Relaxed crystal structures

Al4GeTe (P4/nmm), relaxed in r2SCAN+rVV10:
{"group": "P4/nmm", "origin": 2, "cell": {"a": 4.127, "c": 14.164}, "sites": [["Ge", "2a", 0.75, 0.25, 0], ["Al", "2c", 0.25, 0.25, 0.13], ["Al", "2c", 0.25, 0.25, 0.8544], ["Al", "4f", 0.75, 0.25, 0.2676], ["Te", "2c", 0.25, 0.25, 0.4038]]}

Ir2GeTe (Pmc21), relaxed in r2SCAN+rVV10:
{"group": "Pmc2_1", "cell": {"a": 3.87, "b": 6.366, "c": 5.718}, "sites": [["Ir", "2a", 0, 0.9165, -0.0148], ["Ir", "2b", 0.5, 0.5354, 1.005], ["Ge", "2a", 0, 0.3662, 0.2102], ["Te", "2b", 0.5, 0.1549, 0.8118]]}

Ru2GeTe (Pmc21), relaxed in r2SCAN+rVV10:
{"group": "Pmc2_1", "cell": {"a": 3.457, "b": 6.609, "c": 5.914}, "sites": [["Ru", "2a", 0, 0.9354, -0.0148], ["Ru", "2b", 0.5, 0.5344, 0.9988], ["Ge", "2a", 0, 0.3371, 0.2131], ["Te", "2b", 0.5, 0.1798, 0.8091]]}

Ir3GeTe (P4/nmm), relaxed in r2SCAN+rVV10:
{"group": "P4/nmm", "origin": 2, "cell": {"a": 4.029, "c": 11.731}, "sites": [["Ir", "2a", 0.75, 0.25, 0], ["Ir", "4f", 0.75, 0.25, 0.2477], ["Ge", "2c", 0.25, 0.25, 0.1229], ["Te", "2c", 0.25, 0.25, 0.6142]]}

Pt2GeTe (Pmc21), relaxed in r2SCAN+rVV10:
{"group": "Pmc2_1", "cell": {"a": 3.793, "b": 7.894, "c": 5.294}, "sites": [["Pt", "2a", 0, 0.9299, 0.9538], ["Pt", "2b", 0.5, 0.4525, -0.012], ["Ge", "2a", 0, 0.3629, 0.2837], ["Te", "2b", 0.5, 0.1534, 0.7764]]}

GeIrTe (P213), relaxed in r2SCAN+rVV10:
{"group": "P2_13", "cell": {"a": 6.215}, "sites": [["Ir", "4a", 1.0114, 1.0114, 1.0114], ["Te", "4a", 0.3758, 0.3758, 0.3758], ["Ge", "4a", 0.6267, 0.6267, 0.6267]]}

Ta4GeTe (P4/nmm), relaxed in r2SCAN+rVV10:
{"group": "P4/nmm", "origin": 2, "cell": {"a": 3.453, "c": 19.796}, "sites": [["Ge", "2a", 0.75, 0.25, 0], ["Ta", "2c", 0.25, 0.25, 0.1081], ["Ta", "2c", 0.25, 0.25, 0.8132], ["Ta", "2c", 0.25, 0.25, 0.2639], ["Ta", "2c", 0.25, 0.25, 0.6583], ["Te", "2c", 0.25, 0.25, 0.4182]]}

Ir4Ge5Te3 (P1), relaxed in r2SCAN+rVV10:
{"group": "P1", "cell": {"a": 6.371, "b": 6.33, "c": 6.403, "alpha": 89.55, "beta": 114.32, "gamma": 90.48}, "sites": [["Ir", "1a", 0.222, 0.008, 0.711], ["Ir", "1a", 0.7761, 0.506, 0.7931], ["Ir", "1a", 0.7644, 0.9909, 0.2903], ["Ir", "1a", 0.2114, 0.5013, 0.2013], ["Ge", "1a", 0.1464, 0.1385, 0.3253], ["Ge", "1a", 0.8455, 0.652, 0.1681], ["Ge", "1a", 0.8553, 0.8501, 0.6737], ["Ge", "1a", 0.143, 0.3497, 0.8299], ["Ge", "1a", 0.3535, 0.8732, 0.1373], ["Te", "1a", 0.3384, 0.625, 0.6347], ["Te", "1a", 0.6538, 0.12, 0.8634], ["Te", "1a", 0.6483, 0.3775, 0.3612]]}

Pt3Ge2Te (Pnma), relaxed in r2SCAN+rVV10:
{"group": "Pnma", "cell": {"a": 5.495, "b": 12.386, "c": 6.629}, "sites": [["Pt", "4c", 0.1114, 0.25, 0.2235], ["Pt", "8d", 0.0207, 0.5497, 0.218], ["Te", "4c", 0.3255, 0.25, 0.5871], ["Ge", "8d", 0.1936, 0.5861, 0.5665]]}

Ir3Ge2Te (Pnma), relaxed in r2SCAN+rVV10:
{"group": "Pnma", "cell": {"a": 5.622, "b": 11.431, "c": 6.28}, "sites": [["Ir", "4c", 0.0008, 0.25, 0.2118], ["Ir", "8d", -0.0138, 0.5775, 0.1917], ["Te", "4c", 0.1899, 0.25, 0.589], ["Ge", "8d", 0.1984, 0.58, 0.5985]]}

Ir3Ge2Te (P212121), no spin, relaxed in r2SCAN+rVV10:
{"group": "P2_12_12_1", "cell": {"a": 5.609, "b": 11.467, "c": 6.25}, "sites": [["Ir", "4a", 0.9885, 0.2528, 0.9401], ["Ir", "4a", 0.9908, 0.5822, 0.9523], ["Ir", "4a", 0.0052, 0.9098, 0.9535], ["Te", "4a", 0.1835, 0.5833, 0.3392], ["Ge", "4a", 0.1968, 0.2525, 0.3483], ["Ge", "4a", 0.1988, 0.9118, 0.3429]]}

Ir3Ge2Te (P21/c), no spin, relaxed in r2SCAN+rVV10:
{"group": "P2_1/c", "cell": {"a": 11.121, "b": 6.442, "c": 5.717, "beta": 83.59}, "sites": [["Ir", "4e", 0.6302, 0.2061, 0.0965], ["Ir", "4e", 0.7657, 0.7943, 0.0423], ["Ir", "4e", 0.9161, 0.2026, 0.0163], ["Te", "4e", 0.5933, 0.5739, 0.2749], ["Ge", "4e", 0.7727, 0.4387, 0.8541], ["Ge", "4e", 0.9251, 0.5742, 0.2059]]}

Ir3Ge2Te (P21/c), relaxed in r2SCAN+rVV10:
{"group": "P2_1/c", "cell": {"a": 11.121, "b": 6.442, "c": 5.718, "beta": 83.59}, "sites": [["Ir", "4e", 0.6303, 0.2061, 0.0964], ["Ir", "4e", 0.7656, 0.7943, 0.0422], ["Ir", "4e", 0.916, 0.2026, 0.0163], ["Te", "4e", 0.5933, 0.5739, 0.2749], ["Ge", "4e", 0.7727, 0.4387, 0.8541], ["Ge", "4e", 0.9251, 0.5743, 0.2059]]}

Ir3Ge2Te (P21/c), relaxed in LDA:
{"group": "P2_1/c", "cell": {"a": 11.025, "b": 6.4, "c": 5.671, "beta": 83.69}, "sites": [["Ir", "4e", 0.6317, 0.2054, 0.0954], ["Ir", "4e", 0.7661, 0.7957, 0.0405], ["Ir", "4e", 0.9172, 0.2016, 0.0182], ["Te", "4e", 0.5923, 0.5745, 0.2739], ["Ge", "4e", 0.7735, 0.4395, 0.8549], ["Ge", "4e", 0.9248, 0.574, 0.2066]]}

Ir3Ge2Te (P21/c), relaxed in r2SCAN+rVV10:
{"group": "P2_1/c", "cell": {"a": 22.288, "b": 6.452, "c": 5.688, "beta": 83.78}, "sites": [["Ir", "4e", 0.9601, 0.2064, 0.014], ["Ir", "4e", 0.8845, 0.7928, 0.0544], ["Ir", "4e", 0.8054, 0.2034, 0.0892], ["Ir", "4e", 0.7291, 0.7935, 0.107], ["Ir", "4e", 0.6635, 0.2051, 0.1631], ["Ir", "4e", 0.5316, 0.7922, 0.9613], ["Ge", "4e", 0.9625, 0.5711, 0.2086], ["Ge", "4e", 0.8845, 0.4309, 0.8606], ["Ge", "4e", 0.8087, 0.5707, 0.275], ["Ge", "4e", 0.7345, 0.4407, 0.9211], ["Te", "4e", 0.6435, 0.572, 0.3393], ["Te", "4e", 0.5528, 0.4224, 0.7927]]}

Ir3Ge2Te (P21/m), relaxed in r2SCAN+rVV10:
{"group": "P2_1/m", "cell": {"a": 19.263, "b": 3.722, "c": 6.076, "beta": 82.08}, "sites": [["Ir", "2e", 0.0375, 0.25, 0.8346], ["Ir", "2e", 0.0486, 0.75, 0.4732], ["Ir", "2e", 0.1812, 0.25, 0.9439], ["Ir", "2e", 0.1846, 0.75, 0.3453], ["Ir", "2e", 0.3292, 0.25, 0.7821], ["Ir", "2e", 0.3316, 0.75, 0.3859], ["Ge", "2e", 0.0732, 0.25, 0.2116], ["Ge", "2e", 0.1303, 0.75, 0.7537], ["Ge", "2e", 0.2355, 0.25, 0.5272], ["Ge", "2e", 0.2705, 0.75, 1.015], ["Te", "2e", 0.3945, 0.25, 0.1393], ["Te", "2e", 0.425, 0.75, 0.6429]]}
